Relaxed structures: Fm-3m TiN(100) on Pbcn Rh2S3(100)

4 cells of TiN(100) on 1 of Rh2S3(100), with [01-1] along [010]; the film is strained by +2.6% and +0.1% in the plane and −0.3% along its normal. The learned potential PET-MAD placed the film on the substrate, for up to three pairs of terminations. DFT then relaxed up to 6 Å on each side of the interface, with the rest of the substrate held and the rest of the film rigid, and the same atoms of each slab alone.

The strained slab of Fm-3m TiN(100) alone (24 N and 24 Ti atoms), relaxed in r2SCAN+rVV10:
48
Lattice="5.9894 0 0 0 6.1446 0 0 0 24" pbc="T T F"
N 0.003 2.166 6.717
N 2.998 2.166 6.717
N 0.003 5.238 6.717
N 2.998 5.239 6.717
Ti 1.5 0.63 6.876
Ti 4.495 0.63 6.876
Ti 1.5 3.702 6.876
Ti 4.495 3.702 6.876
N 1.5 0.63 8.84
N 4.495 0.63 8.84
N 1.5 3.702 8.84
N 4.495 3.702 8.84
Ti 0.003 2.166 8.875
Ti 2.998 2.166 8.875
Ti 0.003 5.239 8.875
Ti 2.998 5.238 8.875
Ti 1.5 0.629 10.927
Ti 4.495 0.63 10.927
Ti 1.5 3.702 10.927
Ti 4.495 3.702 10.927
N 0.003 2.166 10.974
N 2.998 2.166 10.974
N 0.003 5.238 10.974
N 2.998 5.238 10.974
N 1.502 0.63 13.039
N 4.497 0.63 13.039
N 1.502 3.702 13.039
N 4.497 3.702 13.039
Ti 0.002 2.167 13.065
Ti 2.997 2.167 13.065
Ti 0.002 5.239 13.065
Ti 2.997 5.239 13.065
Ti 1.5 0.629 15.137
Ti 4.495 0.629 15.137
Ti 1.5 3.701 15.137
Ti 4.495 3.701 15.137
N 0.005 2.165 15.157
N 2.999 2.165 15.157
N 0.005 5.238 15.157
N 2.999 5.238 15.157
Ti 0.005 2.164 17.125
Ti 3 2.164 17.125
Ti 0.005 5.237 17.125
Ti 3 5.237 17.125
N 1.504 0.63 17.293
N 4.499 0.63 17.293
N 1.504 3.703 17.293
N 4.499 3.703 17.293
